Relaxed structures from a DFT study of Sn on Si's site at the coherent twin boundary on (111) in SiC (F-43m)

They can include metastable forms and reference structures, such as a clean host or a free molecule. Learned potentials proposed many of the starting structures, and made any amorphous part.

A guest at one site (C168Si167Sn), relaxed in r2SCAN:
336
Lattice="9.2414 -5.3355 0 0 10.671 0 0 0 35.2273" pbc="T T T"
C 7.679 -2.655 1.845
C 4.642 2.68 1.845
C 1.54 7.978 1.845
C 0.001 0.001 1.872
C 3.078 0.001 1.872
C 6.156 0.005 1.87
C 9.239 -0.007 1.87
C 1.54 2.666 1.872
C 7.708 2.67 1.87
C 3.082 5.329 1.87
C 6.165 5.341 1.87
C 4.614 8.005 1.87
Si 6.153 -3.551 2.497
Si 9.21 -3.539 2.468
Si 4.617 -0.887 2.501
Si 7.692 -0.885 2.497
Si 3.111 1.797 2.469
Si 6.169 1.784 2.497
Si 1.54 4.443 2.501
Si 7.704 4.448 2.501
Si 4.629 4.451 2.497
Si 0 7.104 2.497
Si 3.08 7.104 2.497
Si 1.54 9.746 2.469
C 9.078 -3.463 4.323
C 3.244 1.873 4.323
C 1.54 9.593 4.323
C 4.613 -0.885 4.392
C 7.677 -0.869 4.389
C 9.236 1.747 4.389
C 6.191 1.789 4.389
C 1.54 4.437 4.392
C 4.645 4.466 4.389
C 7.709 4.451 4.392
C 3.086 7.083 4.389
C 6.131 7.124 4.389
Si 6.152 -1.774 5.021
Si 9.209 -1.746 5.015
Sn 1.54 0.889 5.021
Si 4.665 0.901 5.015
Si 7.701 0.889 5.019
Si 9.229 3.513 5.015
Si 3.113 3.59 5.015
Si 6.17 3.562 5.021
Si 1.54 6.214 5.021
Si 4.621 6.225 5.019
Si 7.657 6.236 5.015
Si 3.093 8.848 5.015
C 7.703 -4.446 6.91
C 3.08 -1.778 6.91
C 6.16 -1.778 6.911
C 4.62 0.89 6.91
C 7.702 0.889 6.91
C 0 3.555 6.91
C 3.081 3.555 6.91
C 6.162 3.557 6.911
C 1.541 6.223 6.911
C 4.621 6.225 6.91
C 0.002 8.893 6.91
C 1.541 0.889 7.111
Si 7.701 -2.668 7.547
Si 6.162 0 7.546
Si 4.622 2.668 7.547
Si 7.702 2.666 7.546
Si -0.001 5.336 7.546
Si 3.082 5.336 7.546
Si 6.161 5.336 7.546
Si 1.541 8.002 7.547
Si 4.621 8.002 7.546
Si 3.097 -0.01 7.59
Si 1.541 2.686 7.59
Si 9.226 5.326 7.59
C 4.623 -2.669 9.44
C 7.704 -2.669 9.443
C 6.163 -0.001 9.44
C 4.62 2.666 9.443
C 7.701 2.666 9.44
C 0 5.337 9.44
C 3.082 5.337 9.44
C 6.16 5.335 9.44
C 1.541 8.005 9.443
C 3.096 -0.009 9.471
C 1.541 2.684 9.471
C 9.228 5.327 9.471
Si 6.162 -1.779 10.067
Si 9.239 -1.773 10.079
Si 1.541 0.889 10.073
Si 4.628 0.889 10.079
Si 7.702 0.889 10.067
Si 3.084 3.562 10.079
Si 6.161 3.556 10.067
Si 9.239 3.551 10.079
Si 1.541 6.225 10.067
Si 4.621 6.224 10.067
Si 7.696 6.224 10.079
Si 3.085 8.887 10.079
C 7.699 -4.444 11.962
C 6.161 -1.778 11.955
C 9.239 -1.777 11.962
C 1.541 0.889 11.96
C 4.625 0.891 11.962
C 7.702 0.889 11.955
C 3.085 3.559 11.962
C 6.163 3.557 11.955
C 1.541 6.224 11.955
C 4.622 6.225 11.955
C 0.001 8.888 11.962
C 3.081 8.888 11.962
Si 6.16 -3.556 12.586
Si 1.541 -0.891 12.586
Si 4.622 -0.889 12.585
Si 7.7 -0.888 12.586
Si 0 1.779 12.586
Si 3.082 1.779 12.586
Si 6.164 1.78 12.586
Si 1.541 4.446 12.585
Si 4.624 4.447 12.586
Si 7.702 4.446 12.585
Si 0.001 7.112 12.586
Si 3.081 7.112 12.586
C 6.16 -3.556 14.472
C 1.541 -0.889 14.472
C 4.621 -0.889 14.471
C 7.701 -0.888 14.472
C 0 1.779 14.472
C 3.082 1.779 14.472
C 6.163 1.78 14.472
C 1.541 4.446 14.471
C 4.623 4.447 14.472
C 7.702 4.446 14.471
C 0.001 7.113 14.472
C 3.081 7.113 14.472
Si 4.621 -2.668 15.098
Si 7.701 -2.667 15.098
Si 0.001 0 15.098
Si 3.081 0 15.098
Si 6.161 0.001 15.098
Si 1.541 2.668 15.098
Si 4.622 2.668 15.098
Si 7.703 2.668 15.098
Si 0 5.335 15.098
Si 3.082 5.335 15.098
Si 6.162 5.336 15.098
Si 1.541 8.003 15.098
C 4.621 -2.667 16.984
C 7.702 -2.667 16.984
C 0.001 0.001 16.984
C 3.081 0.001 16.984
C 6.161 0.001 16.984
C 1.541 2.668 16.984
C 4.622 2.668 16.984
C 7.702 2.668 16.984
C 0.001 5.336 16.984
C 3.081 5.336 16.984
C 6.162 5.336 16.984
C 1.541 8.004 16.984
Si 7.702 -4.446 17.611
Si 3.081 -1.778 17.611
Si 6.161 -1.778 17.611
Si 1.541 0.89 17.611
Si 4.621 0.89 17.611
Si 7.702 0.89 17.611
Si 0 3.557 17.611
Si 3.081 3.557 17.611
Si 6.162 3.558 17.611
Si 1.541 6.225 17.611
Si 4.621 6.225 17.611
Si 0.001 8.893 17.611
C 7.701 -4.445 19.497
C 3.081 -1.778 19.497
C 6.161 -1.778 19.497
C 1.541 0.89 19.497
C 4.621 0.89 19.497
C 7.701 0.89 19.497
C 0 3.558 19.497
C 3.081 3.558 19.497
C 6.161 3.558 19.497
C 1.541 6.226 19.497
C 4.621 6.226 19.497
C 0 8.893 19.497
Si 6.161 -3.556 20.123
Si 1.54 -0.888 20.123
Si 4.621 -0.888 20.123
Si 7.701 -0.888 20.123
Si 0 1.779 20.123
Si 3.081 1.779 20.123
Si 6.161 1.779 20.123
Si 1.54 4.447 20.123
Si 4.621 4.447 20.123
Si 7.701 4.447 20.123
Si 0 7.115 20.123
Si 3.081 7.115 20.123
C 6.161 -3.556 22.009
C 1.54 -0.888 22.009
C 4.621 -0.888 22.009
C 7.701 -0.888 22.009
C 0 1.78 22.009
C 3.08 1.78 22.009
C 6.161 1.78 22.009
C 1.54 4.447 22.009
C 4.621 4.447 22.009
C 7.701 4.447 22.009
C 0 7.115 22.009
C 3.08 7.115 22.009
Si 4.621 -2.667 22.635
Si 7.701 -2.667 22.636
Si 0 0.001 22.635
Si 3.08 0.001 22.635
Si 6.161 0.001 22.635
Si 1.54 2.669 22.635
Si 4.621 2.669 22.636
Si 7.701 2.669 22.635
Si 0 5.337 22.635
Si 3.08 5.337 22.635
Si 6.161 5.337 22.635
Si 1.54 8.004 22.635
C 4.62 -2.667 24.521
C 7.701 -2.667 24.521
C -0.001 0.001 24.521
C 3.08 0.001 24.521
C 6.16 0.001 24.521
C 1.54 2.669 24.521
C 4.62 2.669 24.521
C 7.701 2.669 24.521
C -0.001 5.337 24.521
C 3.08 5.337 24.521
C 6.16 5.337 24.521
C 1.54 8.004 24.521
Si 7.701 -4.445 25.152
Si 3.08 -1.777 25.152
Si 6.16 -1.777 25.152
Si 1.54 0.89 25.152
Si 4.62 0.89 25.152
Si 7.701 0.89 25.152
Si -0.001 3.558 25.152
Si 3.08 3.558 25.152
Si 6.16 3.558 25.152
Si 1.54 6.226 25.152
Si 4.62 6.226 25.152
Si -0.001 8.894 25.152
C 7.7 -4.445 27.043
C 3.08 -1.778 27.043
C 6.16 -1.777 27.043
C 1.539 0.89 27.042
C 4.62 0.89 27.043
C 7.7 0.89 27.043
C -0.001 3.558 27.043
C 3.08 3.558 27.043
C 6.16 3.558 27.043
C 1.539 6.226 27.043
C 4.62 6.226 27.043
C -0.001 8.893 27.043
Si 4.62 -2.667 27.668
Si 7.7 -2.667 27.668
Si -0.001 0.001 27.668
Si 3.079 0.001 27.668
Si 6.16 0.001 27.668
Si 9.24 0.001 27.668
Si 1.539 2.668 27.668
Si 4.62 2.669 27.668
Si 7.7 2.669 27.668
Si 3.08 5.336 27.668
Si 6.16 5.337 27.668
Si 1.539 8.004 27.668
C 4.62 -2.667 29.553
C 7.7 -2.667 29.554
C 0 0.001 29.553
C 3.079 0.001 29.553
C 6.16 0.001 29.553
C 9.24 0.001 29.553
C 1.539 2.668 29.553
C 4.62 2.669 29.554
C 7.7 2.669 29.553
C 3.08 5.336 29.553
C 6.16 5.336 29.553
C 1.539 8.004 29.554
Si 6.16 -3.556 30.181
Si 1.539 -0.888 30.18
Si 4.619 -0.888 30.179
Si 7.7 -0.888 30.181
Si -0.001 1.779 30.18
Si 3.079 1.779 30.18
Si 6.16 1.779 30.181
Si 9.24 1.779 30.181
Si 1.539 4.446 30.179
Si 4.62 4.447 30.181
Si 7.701 4.447 30.179
Si 3.08 7.115 30.181
C 6.16 -3.556 32.067
C 1.539 -0.888 32.067
C 4.618 -0.888 32.064
C 7.7 -0.888 32.067
C -0.001 1.779 32.067
C 3.079 1.779 32.067
C 6.161 1.779 32.067
C 1.539 4.445 32.064
C 4.62 4.447 32.067
C 7.702 4.448 32.064
C -0.001 7.114 32.067
C 3.08 7.114 32.067
Si 7.701 -4.446 32.693
Si 3.079 -1.778 32.693
Si 6.157 -1.776 32.691
Si 1.539 0.89 32.694
Si 4.62 0.89 32.693
Si 7.7 0.89 32.695
Si -0.001 3.557 32.693
Si 3.08 3.557 32.693
Si 6.163 3.559 32.691
Si 1.539 6.222 32.691
Si 4.62 6.225 32.695
Si -0.001 8.893 32.693
C 7.701 -4.444 34.579
C 6.153 -1.774 34.574
C 9.24 -1.779 34.579
C 1.54 0.89 34.581
C 4.62 0.891 34.579
C 7.701 0.89 34.583
C 3.081 3.556 34.579
C 6.168 3.562 34.574
C 1.54 6.217 34.574
C 4.62 6.225 34.583
C 0.001 8.892 34.579
C 3.078 8.892 34.579
Si 4.617 -2.666 35.209
Si 7.691 -2.662 35.196
Si 0 0 35.209
Si 3.08 0 35.209
Si 6.158 0.002 35.209
Si 9.24 -0.003 35.209
Si 1.54 2.668 35.209
Si 4.63 2.674 35.196
Si 7.704 2.669 35.209
Si 3.08 5.332 35.209
Si 6.163 5.338 35.209
Si 1.54 7.992 35.196

A guest at one site (C168Si167Sn), relaxed in r2SCAN:
336
Lattice="9.2414 -5.3355 0 0 10.671 0 0 0 35.2273" pbc="T T T"
C 4.621 -2.668 1.872
C 7.702 -2.668 1.872
C 0.001 0 1.873
C 3.081 0 1.873
C 6.162 0 1.873
C 1.541 2.667 1.873
C 4.621 2.667 1.873
C 7.701 2.667 1.872
C 0.001 5.335 1.872
C 3.081 5.335 1.873
C 6.161 5.335 1.872
C 1.541 8.004 1.872
Si 6.162 -3.557 2.496
Si 1.541 -0.889 2.5
Si 4.621 -0.889 2.5
Si 7.702 -0.89 2.499
Si 0.001 1.778 2.5
Si 3.081 1.778 2.5
Si 6.162 1.778 2.5
Si 1.541 4.446 2.5
Si 4.621 4.446 2.5
Si 7.701 4.446 2.499
Si 0.001 7.114 2.496
Si 3.081 7.114 2.499
C 6.162 -3.557 4.38
C 1.541 -0.889 4.386
C 4.622 -0.889 4.386
C 7.703 -0.89 4.385
C 0.001 1.778 4.386
C 3.081 1.778 4.387
C 6.162 1.778 4.386
C 1.541 4.446 4.386
C 4.621 4.446 4.386
C 7.701 4.446 4.385
C 0.001 7.114 4.38
C 3.081 7.115 4.385
Si 7.7 -4.446 5.009
Si 3.081 -1.778 5.013
Si 6.162 -1.781 5.009
Si 1.541 0.889 5.014
Si 4.622 0.889 5.014
Si 7.704 0.889 5.009
Si 0.001 3.557 5.013
Si 3.081 3.557 5.014
Si 6.161 3.557 5.013
Si 1.54 6.226 5.009
Si 4.623 6.226 5.009
Si 0 8.89 5.009
C 3.081 -1.778 6.899
C 6.164 -1.783 6.893
C 1.538 0.888 6.9
C 4.624 0.888 6.9
C 7.706 0.889 6.893
C 0.001 3.556 6.899
C 3.081 3.56 6.9
C 6.161 3.556 6.899
C 9.24 3.553 6.893
C 1.539 6.229 6.893
C 4.624 6.229 6.893
C 7.697 6.225 6.893
Si 4.623 -2.665 7.53
Si 7.703 -2.671 7.53
Si 3.081 0 7.532
Si 6.172 -0.006 7.519
Si 1.541 2.668 7.532
Si 4.621 2.668 7.532
Si 7.7 2.665 7.53
Si 0.004 5.335 7.53
Si 3.081 5.347 7.519
Si 6.159 5.335 7.53
Si 9.232 5.329 7.519
Si 1.539 8.006 7.53
C 4.624 -2.661 9.424
C 7.706 -2.674 9.424
C 3.081 0.002 9.427
C 6.184 -0.013 9.4
C 1.543 2.667 9.427
C 4.619 2.667 9.427
C 7.697 2.662 9.424
C 0.008 5.334 9.424
C 6.154 5.334 9.424
C 9.22 5.323 9.4
C 3.081 5.361 9.4
C 1.538 8.01 9.424
Si 6.17 -1.783 10.05
Si 1.509 0.871 10.021
Si 4.652 0.871 10.021
Si 7.71 0.884 10.05
Si 3.081 3.593 10.021
Si 9.233 3.552 10.05
Si 1.541 6.235 10.05
Si 4.621 6.235 10.05
Si 7.693 6.219 10.05
Si 3.081 -1.775 10.053
Si 0.003 3.555 10.053
Si 6.159 3.555 10.053
C 3.081 -1.77 11.943
C 6.185 -1.799 11.941
C 1.378 0.795 11.875
C 4.784 0.795 11.875
C 7.731 0.879 11.941
C 9.218 3.536 11.941
C 0.008 3.553 11.943
C 6.154 3.553 11.943
C 3.081 3.745 11.875
C 7.672 6.214 11.941
C 1.535 6.255 11.941
C 4.627 6.255 11.941
Si 6.161 -3.557 12.573
Si 9.198 -3.568 12.567
Si 4.653 -0.922 12.567
Si 7.71 -0.894 12.573
Sn 3.081 1.778 12.577
Si 6.205 1.767 12.567
Si 7.693 4.441 12.573
Si 1.528 4.49 12.567
Si 4.634 4.49 12.567
Si 0 7.114 12.573
Si 3.081 7.124 12.573
Si 1.509 9.749 12.567
C 6.161 -3.557 14.465
C 1.541 -0.888 14.463
C 4.62 -0.888 14.463
C 7.702 -0.89 14.464
C 0.001 1.778 14.463
C 6.16 1.778 14.463
C 1.541 4.445 14.463
C 4.621 4.445 14.463
C 7.701 4.446 14.464
C 0 7.114 14.465
C 3.081 7.115 14.464
C 3.081 1.778 14.669
Si 4.621 -2.669 15.095
Si 7.701 -2.667 15.095
Si 0 0 15.094
Si 3.081 -0.019 15.14
Si 6.162 0 15.094
Si 1.524 2.677 15.14
Si 4.637 2.677 15.14
Si 7.702 2.668 15.095
Si 0 5.336 15.095
Si 3.081 5.336 15.094
Si 6.162 5.336 15.095
Si 1.541 8.002 15.095
C 7.7 -2.666 16.985
C 0.001 0 16.984
C 3.081 -0.017 17.017
C 6.16 0 16.984
C 9.24 0 16.985
C 1.526 2.676 17.017
C 4.636 2.676 17.017
C 7.703 2.669 16.985
C 3.081 5.334 16.984
C 6.163 5.336 16.985
C 1.541 8.001 16.985
C 4.62 8.001 16.985
Si 7.702 -4.445 17.613
Si 6.159 -1.779 17.613
Si 9.233 -1.774 17.628
Si 1.538 0.888 17.624
Si 4.623 0.888 17.624
Si 7.701 0.891 17.613
Si 3.081 3.559 17.624
Si 6.17 3.562 17.628
Si 1.54 6.223 17.613
Si 4.622 6.223 17.613
Si 0.002 8.892 17.613
Si 3.081 8.882 17.628
C 7.702 -4.446 19.501
C 6.16 -1.778 19.501
C 9.236 -1.775 19.511
C 1.539 0.888 19.508
C 4.622 0.888 19.508
C 7.701 0.89 19.501
C 3.081 3.558 19.508
C 6.167 3.56 19.511
C 1.54 6.223 19.501
C 4.621 6.223 19.501
C 0.002 8.893 19.501
C 3.081 8.886 19.511
Si 6.161 -3.557 20.128
Si 9.24 -3.556 20.132
Si 4.621 -0.891 20.132
Si 7.698 -0.887 20.133
Si 3.081 1.778 20.133
Si 6.163 1.779 20.132
Si 1.539 4.446 20.132
Si 4.623 4.446 20.132
Si 7.705 4.448 20.133
Si 0 7.114 20.128
Si 3.081 7.11 20.133
Si 1.541 9.78 20.132
C 6.161 -3.557 22.015
C 1.541 -0.89 22.018
C 4.621 -0.89 22.018
C 7.699 -0.888 22.018
C 0 1.779 22.018
C 3.081 1.778 22.018
C 6.162 1.779 22.018
C 1.54 4.446 22.018
C 4.622 4.446 22.018
C 7.704 4.447 22.018
C 0 7.114 22.015
C 3.081 7.111 22.018
Si 7.701 -2.668 22.643
Si 0.001 0 22.645
Si 3.081 -0.001 22.644
Si 6.161 0 22.645
Si 1.54 2.668 22.644
Si 4.621 2.668 22.644
Si 7.702 2.668 22.643
Si 0 5.336 22.643
Si 3.081 5.334 22.645
Si 6.162 5.336 22.643
Si 1.541 8.002 22.643
Si 4.621 8.002 22.643
C 4.621 -2.669 24.529
C 7.701 -2.668 24.529
C 0.001 0 24.53
C 3.081 0 24.529
C 6.161 0 24.53
C 1.541 2.667 24.529
C 4.621 2.667 24.529
C 7.702 2.668 24.529
C 0 5.335 24.529
C 3.081 5.335 24.53
C 6.162 5.335 24.529
C 1.541 8.002 24.529
Si 7.702 -4.446 25.161
Si 3.081 -1.779 25.16
Si 6.161 -1.779 25.161
Si 1.541 0.889 25.161
Si 4.621 0.889 25.161
Si 7.702 0.889 25.161
Si 0 3.557 25.16
Si 3.081 3.556 25.161
Si 6.162 3.557 25.16
Si 1.541 6.224 25.161
Si 4.621 6.224 25.161
Si 0.001 8.892 25.161
C 7.702 -4.447 27.052
C 3.081 -1.779 27.051
C 6.162 -1.779 27.052
C 1.541 0.889 27.052
C 4.621 0.889 27.052
C 7.702 0.889 27.052
C 0.001 3.557 27.051
C 3.081 3.557 27.052
C 6.162 3.557 27.051
C 1.541 6.224 27.052
C 4.621 6.224 27.052
C 0.001 8.892 27.052
Si 4.621 -2.668 27.676
Si 7.702 -2.668 27.676
Si 0.001 0 27.676
Si 3.081 0 27.676
Si 6.162 0 27.676
Si 1.541 2.667 27.676
Si 4.621 2.667 27.676
Si 7.702 2.667 27.676
Si 0.001 5.335 27.676
Si 3.081 5.335 27.676
Si 6.162 5.335 27.676
Si 1.541 8.003 27.676
C 4.621 -2.668 29.562
C 7.702 -2.668 29.562
C 0.001 0 29.562
C 3.081 0 29.562
C 6.162 0 29.562
C 1.541 2.667 29.562
C 4.621 2.667 29.562
C 7.702 2.667 29.562
C 0.001 5.335 29.562
C 3.081 5.335 29.562
C 6.162 5.335 29.562
C 1.541 8.003 29.562
Si 6.162 -3.557 30.189
Si 1.541 -0.89 30.189
Si 4.622 -0.89 30.189
Si 7.702 -0.89 30.189
Si 0.001 1.778 30.189
Si 3.081 1.778 30.189
Si 6.162 1.778 30.189
Si 1.541 4.446 30.189
Si 4.621 4.446 30.189
Si 7.702 4.446 30.189
Si 0.001 7.114 30.189
Si 3.081 7.114 30.189
C 6.162 -3.557 32.075
C 1.541 -0.889 32.075
C 4.622 -0.889 32.075
C 7.702 -0.89 32.074
C 0.001 1.778 32.075
C 3.081 1.778 32.075
C 6.162 1.778 32.075
C 1.541 4.446 32.075
C 4.621 4.446 32.075
C 7.702 4.446 32.074
C 0.001 7.114 32.075
C 3.081 7.114 32.074
Si 7.702 -4.447 32.701
Si 3.081 -1.779 32.701
Si 6.162 -1.779 32.701
Si 1.541 0.889 32.701
Si 4.622 0.889 32.701
Si 7.702 0.889 32.701
Si 0.001 3.557 32.701
Si 3.081 3.557 32.701
Si 6.162 3.557 32.701
Si 1.541 6.225 32.701
Si 4.621 6.225 32.701
Si 0.001 8.892 32.701
C 7.702 -4.447 34.587
C 3.081 -1.778 34.587
C 6.162 -1.779 34.587
C 1.541 0.889 34.587
C 4.622 0.889 34.587
C 7.702 0.889 34.587
C 0.001 3.557 34.587
C 3.081 3.557 34.587
C 6.161 3.557 34.587
C 1.541 6.225 34.587
C 4.621 6.225 34.587
C 0.001 8.892 34.587
Si 4.621 -2.668 35.213
Si 7.702 -2.668 35.213
Si 0.001 0 35.214
Si 3.081 0 35.214
Si 6.162 0 35.214
Si 1.541 2.667 35.214
Si 4.621 2.667 35.214
Si 7.702 2.667 35.213
Si 0.001 5.335 35.213
Si 3.081 5.335 35.214
Si 6.162 5.335 35.213
Si 1.541 8.003 35.213
